Relaxed structures: Pm-3m Ti3AlC(111) on Pmn21 Cu3AsS4(110)

2 cells of Ti3AlC(111) on 1 of Cu3AsS4(110), with [10-1] along [001]; the film is strained by +3.7% and −4.7% in the plane and +0.7% along its normal. The learned potential PET-MAD placed the film on the substrate, for up to three pairs of terminations. DFT then relaxed up to 6 Å on each side of the interface, with the rest of the substrate held and the rest of the film rigid, and the same atoms of each slab alone.

The interface (10 Al, 10 As, 10 C, 30 Cu, 40 S and 30 Ti atoms), relaxed in r2SCAN+rVV10:
130
Lattice="6.1074 0 0 0 9.7234 0 0 0 50.4" pbc="T T F"
S 3.785 2.035 7.359
S 0.773 4.373 7.832
Cu 5.856 2.414 8.02
Cu 2.853 3.802 8.32
S 3.757 8.398 8.493
S 0.78 0.653 8.862
As 3.045 0.705 8.961
Cu 5.821 8.487 9.202
As 0.02 4.949 9.823
S 3.888 5.043 9.8
Cu 3.115 7.124 10.234
S 0.856 6.981 10.28
Cu 6.067 1.437 10.861
S 3.796 1.427 10.976
Cu 3.044 3.56 11.338
S 0.765 3.526 11.375
S 3.849 7.721 12.271
Cu 6.103 7.721 12.261
S 0.753 0.115 12.581
Cu 3.01 0.062 12.614
S 3.807 4.242 13.426
Cu 6.064 4.267 13.369
S 0.817 6.306 13.84
As 3.055 6.324 13.819
As 0.002 0.792 14.589
S 3.871 0.81 14.568
Cu 3.01 2.849 15.039
S 0.753 2.874 14.982
S 3.807 7.001 15.827
Cu 6.064 7.054 15.794
S 0.779 9.144 16.165
Cu 3.048 9.139 16.17
S 3.833 3.506 17.058
Cu 6.101 3.51 17.053
S 0.753 5.648 17.396
Cu 3.01 5.596 17.429
S 3.807 0.052 18.241
Cu 6.064 0.077 18.184
As 3.055 2.134 18.634
S 0.817 2.116 18.655
As 0.002 6.326 19.404
S 3.871 6.344 19.384
S 0.753 8.408 19.797
Cu 3.01 8.383 19.854
S 3.807 2.811 20.642
Cu 6.064 2.864 20.609
Cu 3.048 4.95 20.985
S 0.779 4.954 20.98
S 3.833 9.039 21.873
Cu 6.101 9.043 21.868
Cu 3.01 1.406 22.244
S 0.753 1.459 22.211
Cu 6.064 5.611 22.999
S 3.807 5.585 23.056
As 3.055 7.667 23.449
S 0.817 7.65 23.47
As 0.002 2.136 24.219
S 3.871 2.154 24.199
S 0.753 4.218 24.612
Cu 3.01 4.193 24.669
S 3.859 8.36 25.395
Cu 0.103 8.404 25.536
S 0.83 0.819 25.85
Cu 3.108 0.781 25.862
S 3.799 4.732 26.726
Cu 6.051 4.655 26.755
S 0.86 6.732 26.862
Cu 3.105 6.857 26.976
Cu 5.871 1.817 27.555
S 3.744 1.371 27.984
As 0.245 8.354 28.205
S 0.859 3.505 28.474
As 3.168 3.486 28.534
S 4.179 8.099 28.552
Cu 3.938 0.217 30.277
Cu 0.548 4.508 30.465
S 1.321 6.773 30.532
Cu 3.603 7.417 30.56
S 1.354 0.567 30.715
S 4.432 5.285 30.658
Ti 4.467 3.585 32.294
Ti 1.398 8.405 32.276
Ti 5.863 1.151 32.359
Ti 2.899 1.173 32.457
Ti 2.814 5.886 32.468
Ti 5.928 6.058 32.458
Al 1.298 3.576 32.615
Al 4.394 8.538 32.555
C 4.41 2.045 33.598
C 1.357 6.91 33.637
Al 1.336 0.396 34.789
Ti 2.863 2.846 34.825
Al 4.394 5.247 34.794
Ti 5.908 7.704 34.834
Ti 4.364 0.432 34.875
Ti 5.911 2.816 34.859
Ti 1.301 5.294 34.889
Ti 2.87 7.679 34.857
C 1.337 3.627 36.05
C 4.39 8.492 36.052
Ti 1.333 1.993 37.253
Al 4.386 1.992 37.254
Ti 2.859 4.422 37.255
Ti 5.912 4.424 37.254
Al 1.333 6.853 37.254
Ti 4.386 6.855 37.253
Ti 2.858 9.286 37.254
Ti 5.913 9.284 37.255
C 1.331 0.363 38.452
C 4.385 5.225 38.452
Al 1.332 3.607 39.65
Ti 4.391 3.579 39.635
Ti 1.337 8.44 39.635
Al 4.386 8.468 39.65
Ti 2.859 1.155 39.66
Ti 5.914 1.152 39.665
Ti 2.861 6.014 39.665
Ti 5.913 6.017 39.66
C 4.387 1.95 40.886
C 1.333 6.812 40.886
Al 1.334 0.413 41.976
Al 4.388 5.275 41.976
Ti 5.918 2.847 42.079
Ti 2.85 2.852 42.069
Ti 2.865 7.709 42.079
Ti 5.903 7.714 42.069
Ti 4.379 0.354 42.198
Ti 1.325 5.215 42.198
C 1.333 3.48 43.105
C 4.386 8.341 43.105

The slab of Pmn21 Cu3AsS4(110) alone (10 As, 30 Cu and 40 S atoms), relaxed in r2SCAN+rVV10:
80
Lattice="6.1074 0 0 0 9.7234 0 0 0 38.4" pbc="T T F"
S 3.785 2.035 7.543
S 0.773 4.373 8.015
Cu 5.856 2.414 8.203
Cu 2.853 3.802 8.504
S 3.757 8.398 8.677
S 0.78 0.653 9.046
As 3.045 0.705 9.145
Cu 5.821 8.487 9.386
As 0.02 4.949 10.006
S 3.888 5.043 9.983
Cu 3.115 7.124 10.417
S 0.856 6.981 10.464
Cu 6.067 1.437 11.045
S 3.796 1.427 11.159
Cu 3.044 3.56 11.521
S 0.765 3.526 11.558
Cu 6.103 7.721 12.445
S 3.849 7.721 12.455
S 0.753 0.115 12.765
Cu 3.01 0.062 12.797
S 3.807 4.242 13.609
Cu 6.064 4.267 13.553
S 0.817 6.306 14.023
As 3.055 6.324 14.003
As 0.002 0.792 14.772
S 3.871 0.81 14.752
Cu 3.01 2.849 15.222
S 0.753 2.874 15.166
S 3.807 7.001 16.01
Cu 6.064 7.054 15.977
S 0.779 9.144 16.349
Cu 3.048 9.139 16.354
S 3.833 3.506 17.241
Cu 6.101 3.51 17.236
S 0.753 5.648 17.58
Cu 3.01 5.596 17.613
S 3.807 0.052 18.424
Cu 6.064 0.077 18.368
S 0.817 2.116 18.838
As 3.055 2.134 18.818
As 0.002 6.326 19.587
S 3.871 6.344 19.567
S 0.753 8.408 19.981
Cu 3.01 8.383 20.037
S 3.807 2.811 20.825
Cu 6.064 2.864 20.793
Cu 3.048 4.95 21.169
S 0.779 4.954 21.164
S 3.833 9.039 22.056
Cu 6.101 9.043 22.051
Cu 3.01 1.406 22.427
S 0.753 1.459 22.395
S 3.807 5.585 23.239
Cu 6.064 5.611 23.183
As 3.055 7.667 23.633
S 0.817 7.65 23.653
As 0.002 2.136 24.402
S 3.871 2.154 24.382
S 0.753 4.218 24.796
Cu 3.01 4.193 24.852
Cu 6.063 8.359 25.617
S 3.814 8.322 25.662
S 0.797 0.727 25.94
Cu 3.058 0.726 25.949
S 3.832 4.925 26.85
Cu 6.102 4.857 26.889
S 0.763 6.997 27.231
Cu 3.016 7.009 27.39
S 3.907 1.459 27.943
Cu 0.063 1.329 27.978
S 0.841 3.401 28.43
As 3.088 3.495 28.404
Cu 2.793 9.653 29.014
As 0.024 7.721 29.255
S 3.86 7.774 29.371
S 0.718 0.036 29.698
Cu 5.904 4.606 29.923
Cu 2.815 6.038 30.218
S 3.821 4.062 30.408
S 0.737 6.386 30.867

The strained slab of Pm-3m Ti3AlC(111) alone (10 Al, 10 C and 30 Ti atoms), relaxed in r2SCAN+rVV10:
50
Lattice="6.1074 0 0 0 9.7234 0 0 0 24" pbc="T T F"
Al 1.354 3.606 6.598
Al 4.407 8.468 6.597
Ti 4.407 3.626 6.657
Ti 1.351 8.488 6.658
Ti 2.87 1.151 6.796
Ti 5.943 1.153 6.795
Ti 2.889 6.014 6.795
Ti 5.924 6.013 6.796
C 4.407 2.041 7.873
C 1.353 6.902 7.873
Al 1.353 0.368 9.074
Ti 4.408 0.4 9.111
Ti 2.872 2.814 9.086
Ti 5.942 2.814 9.085
Al 4.407 5.23 9.073
Ti 1.354 5.262 9.111
Ti 2.889 7.676 9.085
Ti 5.926 7.676 9.086
C 1.353 3.613 10.305
C 4.406 8.475 10.305
Ti 1.353 1.975 11.51
Al 4.407 1.974 11.511
Ti 2.88 4.404 11.512
Ti 5.932 4.407 11.511
Al 1.353 6.835 11.511
Ti 4.407 6.837 11.51
Ti 2.879 9.268 11.511
Ti 5.934 9.266 11.512
C 1.352 0.345 12.709
C 4.406 5.207 12.709
Ti 2.88 1.137 13.917
Ti 5.935 1.134 13.922
Al 1.353 3.589 13.907
Ti 4.412 3.561 13.892
Ti 2.881 5.996 13.922
Ti 5.933 5.999 13.917
Ti 1.358 8.422 13.892
Al 4.407 8.451 13.907
C 4.408 1.932 15.143
C 1.354 6.794 15.143
Al 1.355 0.396 16.233
Al 4.408 5.257 16.233
Ti 2.87 2.834 16.326
Ti 5.939 2.829 16.336
Ti 2.885 7.691 16.336
Ti 5.924 7.696 16.326
Ti 4.4 0.336 16.455
Ti 1.346 5.198 16.455
C 1.353 3.462 17.362
C 4.407 8.323 17.362

The interface (10 Al, 10 As, 10 C, 30 Cu, 40 S and 30 Ti atoms), relaxed in r2SCAN+rVV10:
130
Lattice="6.1074 0 0 0 9.7234 0 0 0 50.4" pbc="T T F"
S 3.785 2.035 7.678
S 0.773 4.373 8.15
Cu 5.856 2.414 8.338
Cu 2.853 3.802 8.639
S 3.757 8.398 8.812
S 0.78 0.653 9.181
As 3.045 0.705 9.28
Cu 5.821 8.487 9.521
As 0.02 4.949 10.141
S 3.888 5.043 10.118
S 0.856 6.981 10.599
Cu 3.115 7.124 10.552
Cu 6.067 1.437 11.18
S 3.796 1.427 11.294
S 0.765 3.526 11.693
Cu 3.044 3.56 11.657
S 3.849 7.721 12.59
Cu 6.103 7.721 12.58
S 0.753 0.115 12.9
Cu 3.01 0.062 12.932
S 3.807 4.242 13.744
Cu 6.064 4.267 13.688
As 3.055 6.324 14.138
S 0.817 6.306 14.158
As 0.002 0.792 14.907
S 3.871 0.81 14.887
S 0.753 2.874 15.301
Cu 3.01 2.849 15.357
S 3.807 7.001 16.145
Cu 6.064 7.054 16.113
S 0.779 9.144 16.484
Cu 3.048 9.139 16.489
S 3.833 3.506 17.376
Cu 6.101 3.51 17.371
S 0.753 5.648 17.715
Cu 3.01 5.596 17.748
Cu 6.064 0.077 18.503
S 3.807 0.052 18.559
S 0.817 2.116 18.973
As 3.055 2.134 18.953
As 0.002 6.326 19.723
S 3.871 6.344 19.702
S 0.753 8.408 20.116
Cu 3.01 8.383 20.172
Cu 6.064 2.864 20.928
S 3.807 2.811 20.96
Cu 3.048 4.95 21.304
S 0.779 4.954 21.299
S 3.833 9.039 22.191
Cu 6.101 9.043 22.186
S 0.753 1.459 22.53
Cu 3.01 1.406 22.563
Cu 6.064 5.611 23.318
S 3.807 5.585 23.374
S 0.817 7.65 23.788
As 3.055 7.667 23.768
As 0.002 2.136 24.537
S 3.871 2.154 24.517
S 0.753 4.218 24.931
Cu 3.01 4.193 24.987
S 3.83 8.372 25.726
Cu 6.093 8.423 25.717
S 0.806 0.776 26.152
Cu 3.089 0.803 26.22
S 3.811 4.754 27.029
Cu 6.07 4.814 27.014
S 0.795 6.938 27.243
Cu 3.043 6.841 27.255
Cu 5.869 1.73 27.873
S 3.738 1.438 28.376
S 0.838 3.504 28.645
As 3.125 3.604 28.87
S 4.095 7.962 28.914
As 0.221 8.308 28.932
Cu 3.797 0.205 30.357
Cu 0.411 4.65 30.492
S 1.056 6.89 30.63
Cu 3.177 7.505 30.933
S 1.4 0.709 31.194
S 4.389 5.414 31.363
C 4.36 8.813 31.9
C 1.326 4.066 32.091
Ti 1.304 2.297 32.949
Ti 5.909 9.65 32.871
Ti 2.797 9.595 32.959
Ti 2.913 4.673 33.073
Ti 5.868 4.697 33.119
Al 1.326 7.126 33.108
Ti 4.481 7.177 33.104
Al 4.365 2.267 33.25
C 1.307 0.697 34.272
C 4.367 5.542 34.369
Ti 1.275 8.746 35.441
Ti 2.832 1.469 35.498
Ti 5.89 1.469 35.488
Al 1.321 3.897 35.531
Ti 5.908 6.335 35.535
Ti 2.825 6.352 35.502
Al 4.36 8.778 35.52
Ti 4.367 3.913 35.56
C 4.369 2.256 36.724
C 1.323 7.152 36.729
Al 1.317 0.636 37.932
Ti 4.371 0.637 37.931
Ti 2.842 3.068 37.932
Ti 5.897 3.067 37.933
Ti 1.317 5.499 37.931
Al 4.371 5.498 37.932
Ti 2.843 7.928 37.933
Ti 5.896 7.93 37.932
C 1.315 3.868 39.126
C 4.369 8.73 39.126
Ti 1.324 2.228 40.308
Ti 2.839 4.666 40.321
Ti 5.906 4.664 40.327
Ti 4.377 7.09 40.308
Ti 2.852 9.525 40.327
Ti 5.892 9.528 40.321
Al 4.371 2.256 40.352
Al 1.318 7.118 40.352
C 1.317 0.589 41.539
C 4.371 5.451 41.539
Ti 2.868 1.476 42.618
Ti 5.873 1.48 42.613
Ti 2.819 6.342 42.613
Ti 5.922 6.337 42.618
Al 1.32 3.89 42.798
Ti 4.367 3.866 42.773
Ti 1.313 8.727 42.773
Al 4.374 8.752 42.798

The strained slab of Pm-3m Ti3AlC(111) alone (10 Al, 10 C and 30 Ti atoms), relaxed in r2SCAN+rVV10:
50
Lattice="6.1074 0 0 0 9.7234 0 0 0 24" pbc="T T F"
C 1.32 4.006 6.646
C 4.373 8.868 6.646
Ti 1.319 2.299 7.574
Ti 2.853 4.69 7.617
Ti 5.894 4.691 7.618
Ti 4.373 7.161 7.574
Ti 2.84 9.552 7.618
Ti 5.907 9.552 7.618
Al 4.374 2.248 7.738
Al 1.32 7.11 7.738
C 1.319 0.669 8.82
C 4.373 5.531 8.82
Ti 2.835 1.463 10.072
Ti 5.912 1.462 10.072
Al 1.319 3.894 10.062
Ti 4.373 3.922 10.1
Ti 2.858 6.324 10.072
Ti 5.889 6.324 10.072
Ti 1.32 8.784 10.1
Al 4.373 8.756 10.062
C 4.373 2.261 11.273
C 1.319 7.122 11.273
Al 1.32 0.629 12.491
Ti 4.374 0.631 12.491
Ti 2.845 3.062 12.492
Ti 5.9 3.06 12.492
Ti 1.32 5.493 12.491
Al 4.374 5.491 12.491
Ti 2.847 7.922 12.492
Ti 5.899 7.924 12.492
C 1.319 3.862 13.685
C 4.372 8.724 13.685
Ti 1.327 2.221 14.868
Al 4.375 2.25 14.911
Ti 2.842 4.66 14.881
Ti 5.909 4.657 14.887
Al 1.321 7.112 14.911
Ti 4.381 7.083 14.868
Ti 2.856 9.519 14.887
Ti 5.896 9.521 14.881
C 1.321 0.583 16.099
C 4.375 5.444 16.099
Ti 2.871 1.469 17.177
Ti 5.876 1.474 17.173
Ti 2.823 6.335 17.173
Ti 5.925 6.331 17.177
Ti 4.37 3.859 17.333
Ti 1.316 8.721 17.333
Al 1.324 3.884 17.358
Al 4.377 8.746 17.358
